Relaxed structures from a DFT study of MeOH adsorbed on Ir(111), with a quarter layer of O in fcc hollows (2×2)

They can include metastable forms and reference structures, such as a clean host or a free molecule. Learned potentials proposed many of the starting structures, and made any amorphous part.

A slab (CH4Ir64O5), relaxed in r2SCAN+rVV10 with the first 32 atoms held:
74
Lattice="10.8437 0 0 -5.4218 9.3909 0 0 0 25" pbc="T T F"
Ir 0 1.565 5
Ir 2.711 1.565 5
Ir 5.422 1.565 5
Ir 8.133 1.565 5
Ir -1.355 3.913 5
Ir 1.355 3.913 5
Ir 4.066 3.913 5
Ir 6.777 3.913 5
Ir -2.711 6.261 5
Ir 0 6.261 5
Ir 2.711 6.261 5
Ir 5.422 6.261 5
Ir -4.066 8.608 5
Ir -1.355 8.608 5
Ir 1.355 8.608 5
Ir 4.066 8.608 5
Ir 1.355 0.783 7.213
Ir 4.066 0.783 7.213
Ir 6.777 0.783 7.213
Ir 9.488 0.783 7.213
Ir 0 3.13 7.213
Ir 2.711 3.13 7.213
Ir 5.422 3.13 7.213
Ir 8.133 3.13 7.213
Ir -1.355 5.478 7.213
Ir 1.355 5.478 7.213
Ir 4.066 5.478 7.213
Ir 6.777 5.478 7.213
Ir -2.711 7.826 7.213
Ir 0 7.826 7.213
Ir 2.711 7.826 7.213
Ir 5.422 7.826 7.213
Ir -1.35 2.349 9.379
Ir 1.363 2.344 9.404
Ir 6.781 2.344 9.399
Ir 4.071 2.351 9.38
Ir -2.703 4.69 9.38
Ir 0 4.69 9.379
Ir 2.719 4.693 9.379
Ir 5.423 4.693 9.383
Ir -4.064 7.043 9.382
Ir -1.351 7.042 9.396
Ir 4.067 7.043 9.4
Ir 1.358 7.051 9.405
Ir -5.416 9.386 9.377
Ir -2.713 9.386 9.377
Ir 0.006 9.387 9.386
Ir 2.703 9.384 9.409
Ir 0.067 1.598 11.631
Ir 2.669 1.59 11.63
Ir 5.473 1.617 11.618
Ir 8.08 1.611 11.626
Ir 1.361 3.847 11.635
Ir -1.351 3.909 11.56
Ir 4.068 3.912 11.56
Ir 6.779 3.854 11.632
Ir -2.66 6.286 11.63
Ir -0.069 6.28 11.621
Ir 2.774 6.284 11.631
Ir 5.367 6.292 11.636
Ir -1.379 8.537 11.609
Ir 4.077 8.542 11.628
Ir -4.065 8.608 11.558
Ir 1.349 8.608 11.618
O 9.499 0.79 12.833
O 1.351 5.483 12.835
O 6.779 5.478 12.845
O 4.098 0.76 12.864
O 1.041 8.588 13.8
H 0.23 9.11 13.92
H 7.689 0.686 14.619
H 2.922 8.421 14.57
C 2.035 9.021 14.756
H 1.649 8.826 15.757

A slab (CH4Ir64O5), relaxed in r2SCAN+rVV10 with the first 32 atoms held:
74
Lattice="10.8437 0 0 -5.4218 9.3909 0 0 0 25" pbc="T T F"
Ir 0 1.565 5
Ir 2.711 1.565 5
Ir 5.422 1.565 5
Ir 8.133 1.565 5
Ir -1.355 3.913 5
Ir 1.355 3.913 5
Ir 4.066 3.913 5
Ir 6.777 3.913 5
Ir -2.711 6.261 5
Ir 0 6.261 5
Ir 2.711 6.261 5
Ir 5.422 6.261 5
Ir -4.066 8.608 5
Ir -1.355 8.608 5
Ir 1.355 8.608 5
Ir 4.066 8.608 5
Ir 1.355 0.783 7.213
Ir 4.066 0.783 7.213
Ir 6.777 0.783 7.213
Ir 9.488 0.783 7.213
Ir 0 3.13 7.213
Ir 2.711 3.13 7.213
Ir 5.422 3.13 7.213
Ir 8.133 3.13 7.213
Ir -1.355 5.478 7.213
Ir 1.355 5.478 7.213
Ir 4.066 5.478 7.213
Ir 6.777 5.478 7.213
Ir -2.711 7.826 7.213
Ir 0 7.826 7.213
Ir 2.711 7.826 7.213
Ir 5.422 7.826 7.213
Ir 1.358 2.347 9.397
Ir 4.072 2.348 9.382
Ir 6.784 2.347 9.399
Ir -1.352 2.356 9.406
Ir -2.695 4.688 9.401
Ir 0.001 4.692 9.391
Ir 2.721 4.691 9.373
Ir 5.425 4.691 9.382
Ir -4.063 7.043 9.38
Ir -1.351 7.039 9.398
Ir 1.359 7.048 9.379
Ir 4.067 7.04 9.404
Ir -5.414 9.387 9.376
Ir -2.71 9.386 9.382
Ir 0.008 9.387 9.381
Ir 2.71 9.387 9.381
Ir 0.068 1.581 11.621
Ir 2.659 1.593 11.633
Ir 5.477 1.595 11.633
Ir 8.068 1.593 11.632
Ir 1.379 3.845 11.607
Ir 6.768 3.842 11.629
Ir -1.344 3.913 11.618
Ir 4.069 3.913 11.558
Ir -2.657 6.309 11.626
Ir -0.052 6.309 11.616
Ir 2.754 6.285 11.632
Ir 5.355 6.296 11.633
Ir -1.354 8.549 11.632
Ir 4.065 8.544 11.635
Ir -4.066 8.604 11.559
Ir 1.359 8.606 11.562
O 4.067 0.782 12.844
O 9.489 0.79 12.836
O 6.768 5.484 12.829
O 1.325 5.457 12.865
O -1.04 3.898 13.804
H -0.226 4.416 13.922
H 7.924 3.742 14.579
H -2.263 5.396 14.613
C -2.031 4.341 14.758
H -1.643 4.155 15.76

A slab (CH4Ir64O5), relaxed in r2SCAN+rVV10 with the first 32 atoms held:
74
Lattice="10.8437 0 0 -5.4218 9.3909 0 0 0 25" pbc="T T F"
Ir 0 1.565 5
Ir 2.711 1.565 5
Ir 5.422 1.565 5
Ir 8.133 1.565 5
Ir -1.355 3.913 5
Ir 1.355 3.913 5
Ir 4.066 3.913 5
Ir 6.777 3.913 5
Ir -2.711 6.261 5
Ir 0 6.261 5
Ir 2.711 6.261 5
Ir 5.422 6.261 5
Ir -4.066 8.608 5
Ir -1.355 8.608 5
Ir 1.355 8.608 5
Ir 4.066 8.608 5
Ir 1.355 0.783 7.213
Ir 4.066 0.783 7.213
Ir 6.777 0.783 7.213
Ir 9.488 0.783 7.213
Ir 0 3.13 7.213
Ir 2.711 3.13 7.213
Ir 5.422 3.13 7.213
Ir 8.133 3.13 7.213
Ir -1.355 5.478 7.213
Ir 1.355 5.478 7.213
Ir 4.066 5.478 7.213
Ir 6.777 5.478 7.213
Ir -2.711 7.826 7.213
Ir 0 7.826 7.213
Ir 2.711 7.826 7.213
Ir 5.422 7.826 7.213
Ir 1.36 2.346 9.403
Ir 4.071 2.349 9.381
Ir 6.781 2.344 9.398
Ir -1.351 2.351 9.38
Ir -2.704 4.692 9.38
Ir 0 4.689 9.377
Ir 2.719 4.69 9.375
Ir 5.423 4.692 9.382
Ir -4.062 7.044 9.383
Ir -1.349 7.042 9.399
Ir 1.359 7.045 9.395
Ir 4.068 7.042 9.398
Ir -5.414 9.386 9.376
Ir -2.709 9.387 9.38
Ir 0.014 9.382 9.4
Ir 2.707 9.384 9.402
Ir 0.055 1.597 11.633
Ir 2.651 1.601 11.634
Ir 5.474 1.613 11.624
Ir 8.079 1.609 11.623
Ir -1.352 3.912 11.56
Ir 1.356 3.855 11.633
Ir 4.067 3.911 11.558
Ir 6.778 3.852 11.632
Ir -2.66 6.29 11.632
Ir -0.069 6.285 11.622
Ir 2.777 6.28 11.618
Ir 5.368 6.292 11.634
Ir -1.371 8.538 11.629
Ir 4.082 8.542 11.623
Ir -4.064 8.609 11.559
Ir 1.36 8.609 11.617
O 4.065 0.782 12.839
O 9.482 0.778 12.841
O 1.355 5.495 12.847
O 6.776 5.478 12.844
O 1.422 8.413 13.812
H 0.784 7.711 14.006
H 7.441 0.841 14.51
H 5.675 0.576 14.6
C 6.657 0.123 14.734
H 1.358 9.129 15.747

A slab (CH4Ir64O5), relaxed in r2SCAN+rVV10 with the first 32 atoms held:
74
Lattice="10.8437 0 0 -5.4218 9.3909 0 0 0 25" pbc="T T F"
Ir 0 1.565 5
Ir 2.711 1.565 5
Ir 5.422 1.565 5
Ir 8.133 1.565 5
Ir -1.355 3.913 5
Ir 1.355 3.913 5
Ir 4.066 3.913 5
Ir 6.777 3.913 5
Ir -2.711 6.261 5
Ir 0 6.261 5
Ir 2.711 6.261 5
Ir 5.422 6.261 5
Ir -4.066 8.608 5
Ir -1.355 8.608 5
Ir 1.355 8.608 5
Ir 4.066 8.608 5
Ir 1.355 0.783 7.213
Ir 4.066 0.783 7.213
Ir 6.777 0.783 7.213
Ir 9.488 0.783 7.213
Ir 0 3.13 7.213
Ir 2.711 3.13 7.213
Ir 5.422 3.13 7.213
Ir 8.133 3.13 7.213
Ir -1.355 5.478 7.213
Ir 1.355 5.478 7.213
Ir 4.066 5.478 7.213
Ir 6.777 5.478 7.213
Ir -2.711 7.826 7.213
Ir 0 7.826 7.213
Ir 2.711 7.826 7.213
Ir 5.422 7.826 7.213
Ir 1.358 2.343 9.404
Ir 4.071 2.349 9.38
Ir 6.782 2.345 9.395
Ir -1.35 2.353 9.377
Ir -2.703 4.693 9.38
Ir 0 4.691 9.38
Ir 2.717 4.691 9.376
Ir 5.422 4.692 9.383
Ir -4.061 7.043 9.383
Ir -1.349 7.042 9.399
Ir 4.068 7.043 9.399
Ir 1.36 7.054 9.409
Ir -5.412 9.385 9.376
Ir -2.709 9.385 9.383
Ir 0.013 9.384 9.399
Ir 2.712 9.388 9.391
Ir 0.044 1.589 11.632
Ir 2.651 1.595 11.636
Ir 5.473 1.617 11.622
Ir 8.082 1.617 11.607
Ir 1.355 3.84 11.631
Ir -1.351 3.911 11.56
Ir 4.065 3.912 11.559
Ir 6.777 3.855 11.63
Ir -2.656 6.291 11.633
Ir -0.064 6.288 11.628
Ir 2.776 6.28 11.625
Ir 5.369 6.291 11.635
Ir -1.365 8.537 11.633
Ir 4.086 8.542 11.616
Ir -4.065 8.608 11.559
Ir 1.364 8.614 11.618
O 4.075 0.781 12.832
O 1.354 5.466 12.834
O 6.778 5.477 12.844
O 9.455 0.768 12.865
O 1.493 8.891 13.802
H 2.355 9.321 13.926
H 2.131 7.071 14.623
H 0.376 7.368 14.569
C 1.347 7.817 14.758
H 1.378 8.249 15.758

A slab (CH4Ir64O5), relaxed in r2SCAN+rVV10 with the first 32 atoms held:
74
Lattice="10.8437 0 0 -5.4218 9.3909 0 0 0 25" pbc="T T F"
Ir 0 1.565 5
Ir 2.711 1.565 5
Ir 5.422 1.565 5
Ir 8.133 1.565 5
Ir -1.355 3.913 5
Ir 1.355 3.913 5
Ir 4.066 3.913 5
Ir 6.777 3.913 5
Ir -2.711 6.261 5
Ir 0 6.261 5
Ir 2.711 6.261 5
Ir 5.422 6.261 5
Ir -4.066 8.608 5
Ir -1.355 8.608 5
Ir 1.355 8.608 5
Ir 4.066 8.608 5
Ir 1.355 0.783 7.213
Ir 4.066 0.783 7.213
Ir 6.777 0.783 7.213
Ir 9.488 0.783 7.213
Ir 0 3.13 7.213
Ir 2.711 3.13 7.213
Ir 5.422 3.13 7.213
Ir 8.133 3.13 7.213
Ir -1.355 5.478 7.213
Ir 1.355 5.478 7.213
Ir 4.066 5.478 7.213
Ir 6.777 5.478 7.213
Ir -2.711 7.826 7.213
Ir 0 7.826 7.213
Ir 2.711 7.826 7.213
Ir 5.422 7.826 7.213
Ir 1.361 2.344 9.402
Ir 4.071 2.35 9.381
Ir 6.78 2.343 9.399
Ir -1.351 2.351 9.38
Ir -2.703 4.691 9.38
Ir 0 4.69 9.382
Ir 2.719 4.691 9.379
Ir 5.423 4.691 9.383
Ir -4.062 7.044 9.383
Ir -1.351 7.042 9.398
Ir 1.359 7.045 9.393
Ir 4.069 7.042 9.398
Ir -5.414 9.386 9.378
Ir -2.711 9.387 9.381
Ir 0.009 9.386 9.387
Ir 2.711 9.387 9.393
Ir 0.057 1.596 11.635
Ir 2.654 1.597 11.631
Ir 5.477 1.607 11.623
Ir 8.077 1.606 11.627
Ir 1.357 3.845 11.635
Ir 6.779 3.849 11.633
Ir -1.353 3.911 11.56
Ir 4.068 3.91 11.559
Ir -2.656 6.291 11.632
Ir -0.066 6.287 11.63
Ir 2.777 6.284 11.629
Ir 5.366 6.293 11.634
Ir -1.365 8.539 11.621
Ir 4.076 8.54 11.629
Ir -4.063 8.608 11.559
Ir 1.357 8.605 11.595
O 9.483 0.78 12.837
O 1.354 5.482 12.832
O 6.779 5.477 12.837
O 4.074 0.781 12.856
H 1.338 8.414 13.467
H 6.934 0.506 14.494
C 1.163 8.864 14.542
H -0.692 9.346 14.461
O -0.14 8.7 14.931
H 1.815 8.235 15.149

A slab (CH4Ir64O5), relaxed in rev-vdW-DF2 with the first 32 atoms held:
74
Lattice="10.9141 0 0 -5.4571 9.4519 0 0 0 25.1625" pbc="T T F"
Ir 0 1.575 5.032
Ir 2.729 1.575 5.032
Ir 5.457 1.575 5.032
Ir 8.186 1.575 5.032
Ir -1.364 3.938 5.032
Ir 1.364 3.938 5.032
Ir 4.092 3.938 5.032
Ir 6.821 3.938 5.032
Ir -2.729 6.302 5.032
Ir 0 6.302 5.032
Ir 2.729 6.302 5.032
Ir 5.457 6.302 5.032
Ir -4.092 8.664 5.032
Ir -1.364 8.664 5.032
Ir 1.364 8.664 5.032
Ir 4.092 8.664 5.032
Ir 1.364 0.788 7.26
Ir 4.092 0.788 7.26
Ir 6.821 0.788 7.26
Ir 9.55 0.788 7.26
Ir 0 3.15 7.26
Ir 2.729 3.15 7.26
Ir 5.457 3.15 7.26
Ir 8.186 3.15 7.26
Ir -1.364 5.514 7.26
Ir 1.364 5.514 7.26
Ir 4.092 5.514 7.26
Ir 6.821 5.514 7.26
Ir -2.729 7.877 7.26
Ir 0 7.877 7.26
Ir 2.729 7.877 7.26
Ir 5.457 7.877 7.26
Ir -1.36 2.364 9.441
Ir 4.096 2.366 9.442
Ir -2.722 4.722 9.441
Ir 0 4.721 9.441
Ir 2.735 4.724 9.44
Ir 5.458 4.724 9.444
Ir -4.092 7.089 9.444
Ir -5.453 9.448 9.439
Ir -2.73 9.448 9.44
Ir 0.005 9.449 9.447
Ir 1.372 2.36 9.473
Ir 6.824 2.36 9.466
Ir -1.361 7.088 9.463
Ir 1.366 7.098 9.466
Ir 4.094 7.089 9.467
Ir 2.719 9.445 9.47
Ir -1.361 3.935 11.635
Ir 4.094 3.937 11.634
Ir -4.092 8.665 11.633
Ir 0.059 1.606 11.705
Ir 2.692 1.598 11.703
Ir 5.503 1.625 11.688
Ir 8.139 1.618 11.698
Ir 1.368 3.88 11.708
Ir 6.823 3.885 11.704
Ir -2.681 6.326 11.702
Ir -0.062 6.317 11.693
Ir 2.786 6.322 11.703
Ir 5.406 6.331 11.709
Ir -1.388 8.6 11.68
Ir 4.104 8.605 11.7
Ir 1.359 8.664 11.691
O 9.558 0.794 12.931
O 1.361 5.52 12.932
O 6.823 5.513 12.938
O 4.129 0.764 12.96
O 1.033 8.653 13.898
H 0.271 9.26 14.023
H 2.874 8.229 14.691
H 7.894 0.516 14.768
C 2.064 8.941 14.878
H 1.638 8.777 15.878

A slab (CH4Ir64O5), relaxed in vdW-DF2 with the first 32 atoms held:
74
Lattice="11.2731 0 0 -5.6365 9.7628 0 0 0 25.99" pbc="T T F"
Ir 0 1.627 5.198
Ir 2.818 1.627 5.198
Ir 5.637 1.627 5.198
Ir 8.455 1.627 5.198
Ir -1.409 4.068 5.198
Ir 1.409 4.068 5.198
Ir 4.227 4.068 5.198
Ir 7.045 4.068 5.198
Ir -2.818 6.509 5.198
Ir 0 6.509 5.198
Ir 2.818 6.509 5.198
Ir 5.637 6.509 5.198
Ir -4.227 8.949 5.198
Ir -1.409 8.949 5.198
Ir 1.409 8.949 5.198
Ir 4.227 8.949 5.198
Ir 1.409 0.814 7.499
Ir 4.227 0.814 7.499
Ir 7.045 0.814 7.499
Ir 9.864 0.814 7.499
Ir 0 3.254 7.499
Ir 2.818 3.254 7.499
Ir 5.637 3.254 7.499
Ir 8.455 3.254 7.499
Ir -1.409 5.695 7.499
Ir 1.409 5.695 7.499
Ir 4.227 5.695 7.499
Ir 7.045 5.695 7.499
Ir -2.818 8.136 7.499
Ir 0 8.136 7.499
Ir 2.818 8.136 7.499
Ir 5.637 8.136 7.499
Ir -1.406 2.442 9.742
Ir 4.229 2.443 9.742
Ir -2.81 4.876 9.74
Ir 0 4.878 9.742
Ir 2.826 4.878 9.739
Ir 5.637 4.88 9.743
Ir -4.227 7.322 9.743
Ir -5.631 9.758 9.738
Ir -2.819 9.76 9.741
Ir 0.007 9.759 9.749
Ir 1.412 2.439 9.774
Ir 7.045 2.44 9.766
Ir -1.409 7.323 9.764
Ir 1.41 7.33 9.769
Ir 4.226 7.323 9.768
Ir 2.81 9.758 9.771
Ir -1.401 4.063 12.004
Ir 4.23 4.066 12.005
Ir -4.225 8.949 12.004
Ir 0.103 1.679 12.114
Ir 2.734 1.677 12.116
Ir 5.723 1.703 12.096
Ir 8.358 1.703 12.1
Ir 1.417 3.955 12.115
Ir 7.047 3.978 12.11
Ir -2.739 6.553 12.109
Ir -0.115 6.555 12.098
Ir 2.925 6.553 12.106
Ir 5.549 6.56 12.114
Ir -1.433 8.837 12.089
Ir 4.244 8.838 12.101
Ir 1.41 8.948 12.058
O 9.862 0.819 13.239
O 1.404 5.703 13.233
O 4.256 0.796 13.271
O 7.045 5.696 13.274
O 1.117 8.936 14.418
H 0.397 9.574 14.575
H 8.282 0.394 15.241
H 2.937 8.398 15.213
C 2.2 9.175 15.393
H 1.783 9.078 16.395

A slab (CH4Ir64O5), relaxed in RPBE with the first 32 atoms held:
74
Lattice="10.9911 0 0 -5.4956 9.5186 0 0 0 25.34" pbc="T T F"
Ir 0 1.586 5.068
Ir 2.748 1.586 5.068
Ir 5.496 1.586 5.068
Ir 8.244 1.586 5.068
Ir -1.373 3.966 5.068
Ir 1.373 3.966 5.068
Ir 4.121 3.966 5.068
Ir 6.869 3.966 5.068
Ir -2.748 6.346 5.068
Ir 0 6.346 5.068
Ir 2.748 6.346 5.068
Ir 5.496 6.346 5.068
Ir -4.121 8.725 5.068
Ir -1.373 8.725 5.068
Ir 1.373 8.725 5.068
Ir 4.121 8.725 5.068
Ir 1.373 0.794 7.311
Ir 4.121 0.794 7.311
Ir 6.869 0.794 7.311
Ir 9.617 0.794 7.311
Ir 0 3.173 7.311
Ir 2.748 3.173 7.311
Ir 5.496 3.173 7.311
Ir 8.244 3.173 7.311
Ir -1.373 5.553 7.311
Ir 1.373 5.553 7.311
Ir 4.121 5.553 7.311
Ir 6.869 5.553 7.311
Ir -2.748 7.932 7.311
Ir 0 7.932 7.311
Ir 2.748 7.932 7.311
Ir 5.496 7.932 7.311
Ir -1.37 2.382 9.504
Ir 1.381 2.376 9.534
Ir 4.126 2.383 9.504
Ir 6.873 2.376 9.531
Ir -2.741 4.755 9.503
Ir 0 4.755 9.504
Ir 2.755 4.757 9.502
Ir 5.497 4.757 9.507
Ir -4.119 7.139 9.506
Ir -1.37 7.138 9.529
Ir 1.376 7.147 9.528
Ir 4.123 7.138 9.532
Ir -5.49 9.514 9.501
Ir -2.749 9.514 9.503
Ir 0.008 9.514 9.513
Ir 2.74 9.512 9.53
Ir -1.371 3.964 11.71
Ir 4.123 3.965 11.709
Ir -4.12 8.725 11.708
Ir 0.059 1.617 11.785
Ir 2.702 1.613 11.785
Ir 5.543 1.634 11.772
Ir 8.194 1.63 11.78
Ir 1.377 3.904 11.788
Ir 6.871 3.911 11.786
Ir -2.699 6.372 11.785
Ir -0.063 6.364 11.777
Ir 2.808 6.366 11.783
Ir 5.444 6.376 11.79
Ir -1.393 8.661 11.767
Ir 1.374 8.725 11.775
Ir 4.133 8.663 11.78
O 4.141 0.78 13.042
O 9.624 0.799 13.02
O 1.372 5.553 13.02
O 6.871 5.553 13.03
O 1.056 8.69 14.135
H 0.333 9.334 14.244
H 2.831 8.166 15.03
H 7.973 0.402 15.118
C 2.047 8.913 15.18
H 1.566 8.756 16.156
